Relaxed crystal structures

MnCoSi3 (P-4c2), relaxed in r2SCAN:
{"group": "P-4c2", "cell": {"a": 5.308, "c": 8.41}, "sites": [["Mn", "4i", 0, 0.5, 0.131], ["Co", "2b", 0.5, 0.5, 0.25], ["Co", "2c", 0, 0, 0], ["Si", "4e", 0.1778, 0.1778, 0.25], ["Si", "8j", 0.3532, 0.2018, 0.5947]]}

Hf2MnCo (Fm-3m), relaxed in r2SCAN:
{"group": "Fm-3m", "cell": {"a": 6.289}, "sites": [["Mn", "4a", 0, 0, 0], ["Co", "4b", 0.5, 0.5, 0.5], ["Hf", "8c", 0.25, 0.25, 0.25]]}

V4Mn3Ga (Im-3m), relaxed in r2SCAN:
{"group": "Im-3m", "cell": {"a": 6.052}, "sites": [["Ga", "2a", 0, 0, 0], ["Mn", "6b", 0, 0.5, 0.5], ["V", "8c", 0.25, 0.25, 0.25]]}

Ti5Mn3Co2 (R-3m), relaxed in r2SCAN:
{"group": "R-3m", "cell": {"a": 4.171, "c": 25.602}, "sites": [["Mn", "3a", 0, 0, 0], ["Mn", "6c", 0, 0, 0.2012], ["Co", "6c", 0, 0, 0.3995], ["Ti", "6c", 0, 0, 0.1011], ["Ti", "6c", 0, 0, 0.2998], ["Ti", "3b", 0, 0, 0.5]]}

Ti7Mn4Co4Ga (P-43m), relaxed in r2SCAN:
{"group": "P-43m", "cell": {"a": 5.875}, "sites": [["Ga", "1a", 0, 0, 0], ["Ti", "1b", 0.5, 0.5, 0.5], ["Ti", "3c", 0, 0.5, 0.5], ["Ti", "3d", 0.5, 0, 0], ["Mn", "4e", 0.251, 0.251, 0.251], ["Co", "4e", 0.7489, 0.7489, 0.7489]]}

Ti15Mn8Co8Ga (F-43m), relaxed in r2SCAN:
{"group": "F-43m", "cell": {"a": 11.776}, "sites": [["Ga", "4a", 0, 0, 0], ["Ti", "4b", 0.5, 0.5, 0.5], ["Ti", "4c", 0.25, 0.25, 0.25], ["Ti", "4d", 0.75, 0.75, 0.75], ["Ti", "24f", 0.2458, 0, 0], ["Ti", "24g", 0.001, 0.25, 0.25], ["Mn", "16e", 0.1263, 0.1263, 0.1263], ["Mn", "16e", 0.6244, 0.6244, 0.6244], ["Co", "16e", 0.3751, 0.3751, 0.3751], ["Co", "16e", 0.8742, 0.8742, 0.8742]]}

Ti15Mn8Co8Ga (I4mm), relaxed in r2SCAN:
{"group": "I4mm", "cell": {"a": 8.387, "c": 11.804}, "sites": [["Ga", "2a", 0, 0, -0.0008], ["Ti", "2a", 0, 0, 0.5024], ["Ti", "2a", 0, 0, 0.242], ["Ti", "2a", 0, 0, 0.7499], ["Ti", "4b", 0, 0.5, 0.006], ["Ti", "4b", 0, 0.5, 0.2517], ["Ti", "8c", 0.2462, 0.2462, 0.0022], ["Ti", "8c", 0.2504, 0.2504, 0.2477], ["Mn", "8d", 0.2511, 0, 0.126], ["Mn", "8d", 0.2504, 0, 0.6253], ["Co", "8d", 0.2495, 0, 0.3757], ["Co", "8d", 0.2511, 0, 0.8743]]}

Ti15Mn8Co8Ga (R3m), relaxed in r2SCAN:
{"group": "R3m", "cell": {"a": 8.41, "c": 20.483}, "sites": [["Mn", "3a", 0, 0, 0], ["Ga", "3a", 0, 0, 0.1245], ["Ti", "3a", 0, 0, 0.2547], ["Co", "3a", 0, 0, 0.3764], ["Ti", "3a", 0, 0, 0.5039], ["Mn", "3a", 0, 0, 0.627], ["Ti", "3a", 0, 0, 0.7518], ["Co", "3a", 0, 0, 0.8767], ["Ti", "9b", 0.5016, 0.4984, 0.0016], ["Mn", "9b", 0.4985, 0.5015, 0.1275], ["Ti", "9b", 0.5007, 0.4993, 0.2537], ["Co", "9b", 0.4999, 0.5001, 0.3784], ["Ti", "9b", 0.4955, 0.5045, 0.5037], ["Mn", "9b", 0.5001, 0.4999, 0.6274], ["Ti", "9b", 0.5044, 0.4956, 0.7501], ["Co", "9b", 0.4999, 0.5001, 0.8771]]}
